Relaxed crystal structures

Ag2CdSI2 (Cmc21), relaxed in HSEsol:
{"group": "Cmc2_1", "cell": {"a": 13.494, "b": 7.63, "c": 7.157}, "sites": [["Ag", "8b", 0.1486, 0.1826, 0], ["Cd", "4a", 0, 0.3815, 0.452], ["S", "4a", 0, 0.3354, 0.1129], ["I", "8b", 0.1633, 0.1779, 0.6013]]}

CdS (F-43m), relaxed in HSEsol:
{"group": "F-43m", "cell": {"a": 5.818}, "sites": [["Cd", "4a", 0, 0, 0], ["S", "4c", 0.25, 0.25, 0.25]]}

CdZn3S4 (P-43m), relaxed in HSEsol:
{"group": "P-43m", "cell": {"a": 5.476}, "sites": [["Cd", "1a", 0, 0, 0], ["Zn", "3c", 0, 0.5, 0.5], ["S", "4e", 0.2619, 0.2619, 0.2619]]}

Mg3CdS4 (P-43m), relaxed in HSEsol:
{"group": "P-43m", "cell": {"a": 5.676}, "sites": [["Cd", "1a", 0, 0, 0], ["Mg", "3c", 0, 0.5, 0.5], ["S", "4e", 0.2558, 0.2558, 0.2558]]}

Mg3CdS4 (Pm-3m), relaxed in HSEsol:
{"group": "Pm-3m", "cell": {"a": 5.238}, "sites": [["Cd", "1a", 0, 0, 0], ["Mg", "3c", 0, 0.5, 0.5], ["S", "1b", 0.5, 0.5, 0.5], ["S", "3d", 0.5, 0, 0]]}

Ba3CdS4 (I-43m), relaxed in HSEsol:
{"group": "I-43m", "cell": {"a": 7.478}, "sites": [["Cd", "2a", 0, 0, 0], ["Ba", "6b", 0, 0.5, 0.5], ["S", "8c", 0.1997, 0.1997, 0.1997]]}

CdBe3S4 (P-43m), relaxed in HSEsol:
{"group": "P-43m", "cell": {"a": 5.092}, "sites": [["Cd", "1a", 0, 0, 0], ["Be", "3c", 0, 0.5, 0.5], ["S", "4e", 0.2738, 0.2738, 0.2738]]}

Mg3CdS4 (Pm), relaxed in HSEsol:
{"group": "Pm", "cell": {"a": 6.981, "b": 4.038, "c": 6.492, "beta": 90.03}, "sites": [["Cd", "1a", 0, 0, 0], ["Mg", "1b", 0.4971, 0.5, -0.0004], ["Mg", "1a", 0.3341, 0, 0.4975], ["Mg", "1b", 0.8299, 0.5, 0.4965], ["S", "1a", -0.0009, 0, 0.3886], ["S", "1b", 0.4975, 0.5, 0.3762], ["S", "1a", 0.3401, 0, 0.8745], ["S", "1b", 0.8238, 0.5, 0.8721]]}

Mg3CdS4 (R-3m), relaxed in HSEsol:
{"group": "R-3m", "cell": {"a": 3.695, "c": 36.251}, "sites": [["Cd", "3a", 0, 0, 0], ["Mg", "3b", 0, 0, 0.5], ["Mg", "6c", 0, 0, 0.2484], ["S", "6c", 0, 0, 0.1258], ["S", "6c", 0, 0, 0.3777]]}
